Relaxed structures: P63/mmc CrSb(0001) on P63/mcm Mn5Ge3(0001)

3 cells of CrSb(0001) on 1 of Mn5Ge3(0001), with [01-10] along [11-20]; the film is strained by −0.6% and −0.6% in the plane and +0.6% along its normal. The learned potential PET-MAD placed the film on the substrate, for up to three pairs of terminations. DFT then relaxed up to 6 Å on each side of the interface, with the rest of the substrate held and the rest of the film rigid, and the same atoms of each slab alone.

The interface (15 Cr, 15 Ge, 25 Mn and 15 Sb atoms), relaxed in r2SCAN+rVV10:
70
Lattice="7.1657 0 0 -3.5829 6.2057 0 0 0 38.4" pbc="T T F"
Mn 3.583 2.069 6.67
Mn 0 4.137 6.67
Ge 2.829 0 7.915
Mn 5.436 0 7.915
Mn 0.865 1.498 7.915
Ge -1.415 2.45 7.915
Ge 2.168 3.755 7.915
Mn -2.718 4.708 7.915
Mn 3.583 2.069 9.161
Mn 0 4.137 9.161
Mn 1.729 0 10.406
Ge 4.336 0 10.406
Mn -0.865 1.498 10.406
Ge 1.415 2.45 10.406
Ge -2.168 3.755 10.406
Mn 2.718 4.708 10.406
Mn 3.583 2.069 11.651
Mn 0 4.137 11.651
Ge 2.829 0 12.896
Mn 5.436 0 12.896
Mn 0.865 1.498 12.896
Ge -1.415 2.45 12.896
Ge 2.168 3.755 12.896
Mn -2.718 4.708 12.896
Mn 3.583 2.067 14.165
Mn -0.001 4.137 14.165
Mn 6.296 1.502 15.321
Mn 2.713 4.699 15.323
Mn -1.847 6.204 15.321
Ge 1.423 2.464 15.365
Ge 5.005 3.739 15.367
Ge 0.735 6.204 15.367
Mn 3.582 2.066 16.712
Mn -0.003 4.135 16.712
Mn 0.861 1.492 17.645
Mn 4.444 4.708 17.652
Mn 1.853 6.203 17.656
Ge 2.789 -0.001 18.058
Ge -1.396 2.417 18.058
Ge 2.185 3.784 18.056
Cr 3.585 2.068 19.467
Cr -0.001 4.138 19.467
Cr 0.007 0.008 19.737
Sb 1.213 2.1 20.91
Sb -2.373 4.111 20.906
Sb 1.167 6.205 20.905
Cr 0.004 0.004 22.315
Cr 3.587 2.071 22.265
Cr 0.002 4.141 22.265
Sb 2.4 0.006 23.659
Sb -1.193 2.08 23.659
Sb 2.39 4.137 23.658
Cr 0.004 0.005 25.047
Cr 3.587 2.074 25.047
Cr 0.004 4.142 25.047
Sb 4.781 0.005 26.431
Sb 1.199 2.074 26.431
Sb -2.384 4.142 26.431
Cr 0.004 0.005 27.815
Cr 3.587 2.074 27.815
Cr 0.004 4.142 27.815
Sb 2.393 0.005 29.198
Sb -1.19 2.074 29.198
Sb 2.393 4.142 29.198
Cr 0.004 0.005 30.582
Cr 3.587 2.074 30.582
Cr 0.004 4.142 30.582
Sb 4.781 0.005 31.966
Sb 1.199 2.074 31.966
Sb -2.384 4.142 31.966

The strained slab of P63/mmc CrSb(0001) alone (15 Cr and 15 Sb atoms), relaxed in r2SCAN+rVV10:
30
Lattice="7.1657 0 0 -3.5829 6.2057 0 0 0 25.6" pbc="T T F"
Cr 3.582 2.068 6.614
Cr -0.001 4.136 6.614
Cr 3.581 6.205 6.614
Sb 1.192 2.066 7.917
Sb 4.775 4.135 7.917
Sb 1.192 6.203 7.917
Cr 3.58 2.066 9.337
Cr -0.002 4.134 9.337
Cr 3.58 6.203 9.337
Sb 5.969 2.066 10.704
Sb 2.386 4.134 10.704
Sb -1.197 6.203 10.704
Cr 3.58 2.066 12.108
Cr -0.002 4.134 12.108
Cr 3.58 6.203 12.108
Sb 1.192 2.066 13.492
Sb 4.775 4.134 13.492
Sb 1.192 6.203 13.492
Cr 3.58 2.066 14.876
Cr -0.002 4.134 14.876
Cr 3.58 6.203 14.876
Sb 5.969 2.066 16.26
Sb 2.386 4.134 16.26
Sb -1.197 6.203 16.26
Cr 3.58 2.066 17.644
Cr -0.002 4.134 17.644
Cr 3.58 6.203 17.644
Sb 1.192 2.066 19.028
Sb 4.775 4.134 19.028
Sb 1.192 6.203 19.028

The interface (15 Cr, 15 Ge, 25 Mn and 15 Sb atoms), relaxed in r2SCAN+rVV10:
70
Lattice="7.1657 0 0 -3.5829 6.2057 0 0 0 38.4" pbc="T T F"
Ge 2.829 0 6.785
Mn 5.436 0 6.785
Mn 0.865 1.498 6.785
Ge -1.415 2.45 6.785
Ge 2.168 3.755 6.785
Mn -2.718 4.708 6.785
Mn 3.583 2.069 8.03
Mn 0 4.137 8.03
Mn 1.729 0 9.275
Ge 4.336 0 9.275
Mn -0.865 1.498 9.275
Ge 1.415 2.45 9.275
Ge -2.168 3.755 9.275
Mn 2.718 4.708 9.275
Mn 3.583 2.069 10.521
Mn 0 4.137 10.521
Ge 2.829 0 11.766
Mn 5.436 0 11.766
Mn 0.865 1.498 11.766
Ge -1.415 2.45 11.766
Ge 2.168 3.755 11.766
Mn -2.718 4.708 11.766
Mn 3.584 2.069 13.001
Mn 0.001 4.136 13.001
Ge 1.421 2.457 14.243
Ge -2.161 3.746 14.245
Ge 0.745 6.205 14.244
Mn -0.866 1.5 14.276
Mn 2.717 4.702 14.28
Mn -1.847 6.204 14.284
Mn 3.584 2.067 15.513
Mn 0.003 4.138 15.513
Mn 0.907 1.563 16.652
Mn -2.674 4.637 16.651
Mn 1.781 6.204 16.65
Ge -1.396 2.423 16.903
Ge 2.188 3.779 16.907
Ge -0.781 6.203 16.908
Mn 3.588 2.065 18.059
Mn 0.005 4.133 18.058
Cr -1.072 1.863 19.467
Cr 2.507 4.325 19.476
Cr -1.408 6.201 19.478
Sb 3.593 2.061 20.762
Sb 0.007 4.127 20.762
Sb -3.574 6.198 21.052
Cr -1.203 2.093 22.24
Cr 2.38 4.1 22.242
Cr -1.149 6.198 22.242
Sb 1.2 2.057 23.623
Sb -2.383 4.137 23.624
Sb 1.211 6.2 23.623
Cr -1.185 2.063 25.014
Cr 2.398 4.132 25.014
Cr -1.185 6.2 25.014
Sb 3.592 2.063 26.398
Sb 0.009 4.132 26.398
Sb -3.574 6.2 26.398
Cr -1.185 2.063 27.782
Cr 2.398 4.132 27.782
Cr -1.185 6.2 27.782
Sb 1.204 2.063 29.165
Sb -2.379 4.132 29.165
Sb 1.204 6.2 29.165
Cr -1.185 2.063 30.549
Cr 2.398 4.132 30.549
Cr -1.185 6.2 30.549
Sb 3.592 2.063 31.933
Sb 0.009 4.132 31.933
Sb -3.574 6.2 31.933

The interface (15 Cr, 15 Ge, 25 Mn and 15 Sb atoms), relaxed in r2SCAN+rVV10:
70
Lattice="7.1657 0 0 -3.5829 6.2057 0 0 0 40.32" pbc="T T F"
Mn 3.583 2.069 7.125
Ge 2.829 0 8.371
Mn 5.436 0 8.371
Mn 0.865 1.498 8.371
Ge -1.415 2.45 8.371
Ge 2.168 3.755 8.371
Mn -2.718 4.708 8.371
Mn 3.583 2.069 9.616
Mn 0 4.137 9.616
Mn 1.729 0 10.861
Ge 4.336 0 10.861
Mn -0.865 1.498 10.861
Ge 1.415 2.45 10.861
Ge -2.168 3.755 10.861
Mn 2.718 4.708 10.861
Mn 3.583 2.069 12.106
Mn 0 4.137 12.106
Ge 2.829 0 13.351
Mn 5.436 0 13.351
Mn 0.865 1.498 13.351
Ge -1.415 2.45 13.351
Ge 2.168 3.755 13.351
Mn -2.718 4.708 13.351
Mn 3.582 2.069 14.608
Mn 0 4.137 14.61
Mn 1.745 0.003 15.825
Mn 6.293 1.509 15.827
Mn 2.712 4.695 15.825
Ge 4.337 0 15.858
Ge 1.413 2.452 15.861
Ge -2.169 3.758 15.856
Mn 3.585 2.067 17.09
Mn -0.007 4.143 17.224
Mn 0.856 1.431 18.248
Mn 4.391 4.751 18.245
Mn 5.496 0.032 18.252
Ge -1.412 2.542 18.51
Ge 2.088 3.719 18.502
Ge -0.68 6.161 18.515
Mn 3.579 2.075 19.597
Cr -1.004 1.822 20.937
Cr 2.498 4.441 20.931
Cr -1.502 6.154 20.947
Sb 3.579 2.072 22.2
Sb -0.002 4.133 22.164
Sb 7.162 0.001 22.624
Cr -1.212 2.129 23.736
Cr 2.343 4.096 23.737
Cr -1.136 6.192 23.735
Sb 4.786 0.006 25.131
Sb 1.191 2.061 25.13
Sb 4.769 4.148 25.127
Cr 2.387 0.004 26.521
Cr -1.195 2.072 26.521
Cr 2.387 4.141 26.521
Sb -0.001 0.004 27.904
Sb 3.582 2.072 27.904
Sb -0.001 4.141 27.904
Cr 2.387 0.004 29.288
Cr -1.195 2.072 29.288
Cr 2.387 4.141 29.288
Sb 4.776 0.004 30.672
Sb 1.193 2.072 30.672
Sb -2.39 4.141 30.672
Cr 2.387 0.004 32.056
Cr -1.195 2.072 32.056
Cr 2.387 4.141 32.056
Sb -0.001 0.004 33.44
Sb 3.582 2.072 33.44
Sb -0.001 4.141 33.44
